Relaxed structures: P6/mmm SrAg5(0001) on Fddd TiSi2(010)

3 cells of SrAg5(0001) on 4 of TiSi2(010), with [01-10] along [100]; the film is strained by −0.4% and −3.2% in the plane and +1.7% along its normal. The learned potential PET-MAD placed the film on the substrate, for up to three pairs of terminations. DFT then relaxed up to 6 Å on each side of the interface, with the rest of the substrate held and the rest of the film rigid, and the same atoms of each slab alone.

The interface (45 Ag, 48 Si, 9 Sr and 24 Ti atoms), relaxed in r2SCAN+rVV10:
126
Lattice="9.5545 0 0 4.7772 8.5082 0 0 0 38.4" pbc="T T F"
Si 3.573 2.115 6.877
Si 8.35 2.115 6.877
Si 5.962 6.37 6.877
Si 10.739 6.37 6.877
Ti 2.394 4.252 7.411
Ti 7.171 4.252 7.411
Ti 4.782 8.506 7.411
Ti 9.56 8.506 7.411
Si 5.971 2.13 8.153
Si 10.749 2.13 8.153
Si 8.36 6.384 8.153
Si 13.137 6.384 8.153
Si 2.391 0.001 8.557
Si 7.168 0.001 8.557
Si 4.779 4.255 8.557
Si 9.556 4.255 8.557
Ti 3.581 2.128 9.485
Ti 8.358 2.128 9.485
Ti 5.969 6.383 9.485
Ti 10.746 6.383 9.485
Si 4.777 0.001 10.168
Si 9.554 0.001 10.168
Si 7.165 4.255 10.168
Si 11.942 4.255 10.168
Si 5.968 2.126 10.725
Si 10.745 2.126 10.725
Si 8.357 6.38 10.725
Si 13.134 6.38 10.725
Ti 2.389 0.001 11.458
Ti 7.166 0.001 11.458
Ti 4.778 4.255 11.458
Ti 9.555 4.255 11.458
Si 3.583 2.127 12.182
Si 8.36 2.127 12.182
Si 5.971 6.381 12.182
Si 10.749 6.381 12.182
Si 0 0 12.804
Si 4.777 0 12.804
Si 2.389 4.254 12.804
Si 7.166 4.254 12.804
Ti 1.196 2.129 13.57
Ti 5.971 2.127 13.563
Ti 8.357 6.381 13.57
Ti 13.136 6.382 13.563
Si 2.389 0.001 14.214
Si 7.166 0.001 14.247
Si 9.554 4.255 14.227
Si 4.777 4.255 14.261
Si 3.588 2.127 14.841
Si 8.365 2.127 14.847
Si 5.966 6.384 14.841
Si 10.744 6.384 14.847
Ti 11.931 4.246 15.543
Ti 7.177 4.265 15.543
Ti 4.779 0.005 15.585
Ti 14.329 8.505 15.585
Si 5.977 2.135 16.324
Si 13.131 6.375 16.324
Si 10.745 2.129 16.391
Si 8.363 6.382 16.39
Si 2.388 0.001 16.833
Si 7.165 0.001 16.944
Si 4.777 4.255 16.91
Si 9.554 4.255 16.911
Ti 8.34 2.153 17.549
Ti 10.768 6.357 17.549
Ti 3.607 2.082 17.564
Ti 5.947 6.428 17.564
Si 7.045 4.242 18.118
Si 2.513 4.27 18.118
Si 9.673 0.217 18.253
Si 9.432 8.291 18.253
Ag 7.161 0 19.61
Ag 9.549 4.255 19.648
Ag 2.385 0 19.665
Ag 4.796 1.475 20.134
Ag 2.365 2.799 20.121
Ag 7.158 2.791 20.139
Ag 7.179 5.71 20.123
Ag 11.94 5.718 20.141
Ag 4.748 7.032 20.131
Sr 9.519 1.367 21.905
Sr 9.579 7.142 21.909
Sr 4.77 4.255 22.241
Ag 3.103 1.35 22.342
Ag 11.008 4.238 22.323
Ag 8.088 4.269 22.324
Ag 6.439 7.161 22.342
Ag 6.406 1.368 22.362
Ag 12.692 7.144 22.361
Ag 4.768 1.426 24.619
Ag 2.377 2.843 24.625
Ag 7.175 2.837 24.625
Ag 7.164 5.668 24.625
Ag 11.921 5.674 24.623
Ag 4.774 7.085 24.619
Ag 2.382 0.001 24.669
Ag 7.159 0.001 24.669
Ag 9.548 4.256 24.678
Ag 3.18 1.42 26.957
Ag 6.362 1.419 26.957
Sr 9.548 1.419 26.958
Sr 4.771 4.255 26.958
Ag 7.957 4.256 26.957
Ag 11.139 4.255 26.957
Ag 6.362 7.091 26.957
Sr 9.548 7.091 26.958
Ag 12.735 7.092 26.957
Ag 2.38 -0.001 29.277
Ag 7.158 -0.001 29.278
Ag 4.77 1.42 29.267
Ag 2.381 2.835 29.278
Ag 7.158 2.836 29.277
Ag 9.547 4.256 29.267
Ag 7.158 5.671 29.278
Ag 11.935 5.671 29.277
Ag 4.77 7.092 29.267
Sr 9.546 1.423 31.38
Sr 4.769 4.259 31.38
Sr 9.546 7.095 31.38
Ag 3.209 1.425 31.62
Ag 6.325 1.422 31.624
Ag 7.986 4.261 31.62
Ag 11.102 4.258 31.624
Ag 6.325 7.094 31.624
Ag 12.763 7.097 31.62

The strained slab of P6/mmm SrAg5(0001) alone (45 Ag and 9 Sr atoms), relaxed in r2SCAN+rVV10:
54
Lattice="9.5545 0 0 4.7772 8.5082 0 0 0 25.6" pbc="T T F"
Ag 2.378 0.003 7.029
Ag 7.155 0.003 7.041
Ag 4.767 1.421 7.003
Ag 2.378 2.839 7.041
Ag 7.155 2.839 7.029
Ag 9.544 4.257 7.003
Ag 7.155 5.675 7.041
Ag 11.933 5.675 7.029
Ag 4.767 7.093 7.003
Sr 9.544 1.421 9.106
Sr 4.767 4.257 9.106
Sr 9.544 7.093 9.106
Ag 3.198 1.402 9.307
Ag 6.337 1.44 9.307
Ag 7.976 4.238 9.307
Ag 11.114 4.276 9.307
Ag 6.337 7.112 9.307
Ag 12.753 7.074 9.307
Ag 2.381 0.002 11.603
Ag 7.158 0.002 11.593
Ag 4.769 1.421 11.611
Ag 2.38 2.838 11.593
Ag 7.158 2.838 11.603
Ag 9.546 4.257 11.611
Ag 7.157 5.674 11.593
Ag 11.935 5.674 11.603
Ag 4.769 7.093 11.611
Ag 3.181 1.42 13.919
Ag 6.362 1.419 13.919
Sr 9.548 1.419 13.919
Sr 4.771 4.255 13.919
Ag 7.958 4.256 13.919
Ag 11.139 4.255 13.919
Ag 6.362 7.091 13.919
Sr 9.548 7.091 13.919
Ag 12.735 7.092 13.919
Ag 2.381 0 16.239
Ag 7.158 -0.001 16.24
Ag 4.77 1.42 16.229
Ag 2.381 2.835 16.24
Ag 7.158 2.836 16.239
Ag 9.547 4.256 16.229
Ag 7.158 5.671 16.24
Ag 11.935 5.672 16.239
Ag 4.77 7.092 16.229
Sr 9.547 1.423 18.342
Sr 4.769 4.259 18.342
Sr 9.547 7.095 18.342
Ag 3.209 1.425 18.582
Ag 6.325 1.422 18.586
Ag 7.986 4.261 18.582
Ag 11.102 4.258 18.586
Ag 6.325 7.094 18.586
Ag 12.764 7.097 18.582

The interface (45 Ag, 48 Si, 9 Sr and 24 Ti atoms), relaxed in r2SCAN+rVV10:
126
Lattice="9.5545 0 0 4.7772 8.5082 0 0 0 38.4" pbc="T T F"
Si 3.573 2.115 6.85
Si 8.35 2.115 6.85
Si 5.962 6.37 6.85
Si 10.739 6.37 6.85
Ti 2.394 4.252 7.384
Ti 7.171 4.252 7.384
Ti 4.782 8.506 7.384
Ti 9.56 8.506 7.384
Si 5.971 2.13 8.126
Si 10.749 2.13 8.126
Si 8.36 6.384 8.126
Si 13.137 6.384 8.126
Si 2.391 0.001 8.529
Si 7.168 0.001 8.529
Si 4.779 4.255 8.529
Si 9.556 4.255 8.529
Ti 3.581 2.128 9.457
Ti 8.358 2.128 9.457
Ti 5.969 6.383 9.457
Ti 10.746 6.383 9.457
Si 4.777 0.001 10.14
Si 9.554 0.001 10.14
Si 7.165 4.255 10.14
Si 11.942 4.255 10.14
Si 5.968 2.126 10.697
Si 10.745 2.126 10.697
Si 8.357 6.38 10.697
Si 13.134 6.38 10.697
Ti 2.389 0.001 11.431
Ti 7.166 0.001 11.431
Ti 4.778 4.255 11.431
Ti 9.555 4.255 11.431
Si 3.583 2.127 12.155
Si 8.36 2.127 12.155
Si 5.971 6.381 12.155
Si 10.749 6.381 12.155
Si 0 0 12.776
Si 4.777 0 12.776
Si 2.389 4.254 12.776
Si 7.166 4.254 12.776
Ti 5.959 2.132 13.52
Ti 10.746 2.126 13.55
Ti 3.585 6.379 13.546
Ti 8.367 6.379 13.548
Si 7.155 0.012 14.112
Si 4.768 4.251 14.221
Si 9.56 4.256 14.235
Si 7.176 8.499 14.229
Si 3.563 2.132 14.837
Si 8.363 2.142 14.802
Si 5.966 6.369 14.815
Si 10.757 6.367 14.83
Ti 0.015 0.004 15.514
Ti 11.938 4.25 15.576
Ti 7.167 4.255 15.553
Ti 9.55 8.503 15.553
Si 5.88 2.207 16.216
Si 8.4 6.362 16.298
Si 10.691 2.136 16.384
Si 3.644 6.338 16.477
Si 12.016 8.391 16.539
Si 2.398 0.053 16.908
Si 9.527 4.213 17.027
Si 4.813 4.282 17
Ti 8.21 2.045 17.475
Ti 6.069 6.411 17.5
Ti 3.598 2.153 17.57
Ti 10.723 6.447 17.556
Si 5.664 0.618 18.106
Si 14.236 8.402 18.127
Si 7.183 4.253 18.193
Si 11.914 4.309 18.191
Ag 1.792 0.033 19.804
Ag 6.157 2.565 19.856
Ag 7.949 5.915 19.926
Ag 12.394 8.489 19.903
Ag 3.059 2.751 20.153
Ag 10.992 5.757 20.168
Sr 9.466 2.897 20.32
Sr 4.647 5.617 20.284
Sr 9.417 8.496 20.962
Ag 14.209 8.502 22.236
Ag 7.04 4.238 22.308
Ag 2.199 1.417 22.43
Ag 7.119 1.459 22.375
Ag 4.681 2.874 22.398
Ag 9.404 5.63 22.431
Ag 6.958 7.044 22.37
Ag 11.886 7.08 22.448
Ag 11.819 4.25 22.486
Ag 7.859 0.033 24.7
Ag 3.106 2.775 24.727
Ag 6.246 2.817 24.706
Sr 4.63 5.657 24.739
Ag 7.819 5.681 24.703
Ag 10.984 5.723 24.739
Ag 6.216 8.483 24.694
Sr 9.448 2.853 24.759
Sr 9.426 8.501 24.998
Ag 9.427 0 27.055
Ag 2.26 1.418 27.055
Ag 7.037 1.417 27.055
Ag 4.65 2.836 27.055
Ag 7.037 4.254 27.055
Ag 11.815 4.253 27.055
Ag 9.427 5.673 27.055
Ag 7.037 7.089 27.055
Ag 11.815 7.09 27.055
Ag 1.453 0.003 29.346
Ag 7.85 0.005 29.345
Ag 3.073 2.841 29.345
Ag 6.23 2.839 29.346
Ag 7.85 5.677 29.345
Ag 11.007 5.675 29.346
Sr 4.652 0.002 29.458
Sr 9.429 2.838 29.458
Sr 4.652 5.674 29.458
Ag 2.252 1.423 31.626
Ag 7.031 1.419 31.625
Ag 7.03 4.259 31.626
Ag 11.808 4.255 31.625
Ag 7.031 7.091 31.625
Ag 11.807 7.095 31.626
Ag 9.421 0.002 31.66
Ag 4.644 2.838 31.66
Ag 9.421 5.674 31.66

The strained slab of P6/mmm SrAg5(0001) alone (45 Ag and 9 Sr atoms), relaxed in r2SCAN+rVV10:
54
Lattice="9.5545 0 0 4.7772 8.5082 0 0 0 25.6" pbc="T T F"
Ag 1.422 0.001 7.004
Ag 3.101 2.795 7.004
Ag 6.197 2.838 7.004
Ag 7.88 5.63 7.004
Ag 10.975 5.672 7.004
Ag 12.657 8.466 7.004
Sr 9.426 2.815 7.19
Sr 4.65 5.652 7.188
Sr 9.428 8.488 7.198
Ag 2.262 1.398 9.334
Ag 7.039 1.397 9.335
Ag 4.65 2.816 9.346
Ag 7.039 4.234 9.334
Ag 11.816 4.233 9.335
Ag 9.428 5.652 9.346
Ag 7.038 7.069 9.335
Ag 11.817 7.069 9.334
Ag 14.205 8.488 9.346
Ag 3.073 2.799 11.658
Ag 6.23 2.832 11.658
Sr 9.428 2.816 11.677
Ag 7.851 5.635 11.658
Sr 4.652 5.652 11.677
Ag 11.007 5.669 11.658
Ag 6.23 8.505 11.658
Sr 9.428 8.488 11.681
Ag 12.628 8.471 11.658
Ag 2.263 1.399 13.98
Ag 7.04 1.397 13.98
Ag 4.653 2.817 13.979
Ag 7.04 4.235 13.98
Ag 11.817 4.233 13.98
Ag 9.43 5.653 13.979
Ag 7.04 7.069 13.98
Ag 11.817 7.071 13.98
Ag 14.207 8.489 13.979
Ag 3.076 2.821 16.27
Ag 6.232 2.82 16.27
Ag 7.853 5.658 16.27
Ag 11.01 5.656 16.27
Ag 6.232 8.492 16.27
Ag 12.63 8.494 16.27
Sr 9.432 2.818 16.382
Sr 4.655 5.655 16.382
Sr 9.432 8.491 16.382
Ag 7.033 1.399 18.55
Ag 11.81 4.236 18.55
Ag 7.033 7.072 18.55
Ag 2.255 1.403 18.55
Ag 4.646 2.819 18.584
Ag 7.032 4.239 18.55
Ag 9.423 5.655 18.584
Ag 11.81 7.075 18.55
Ag 14.201 8.491 18.584
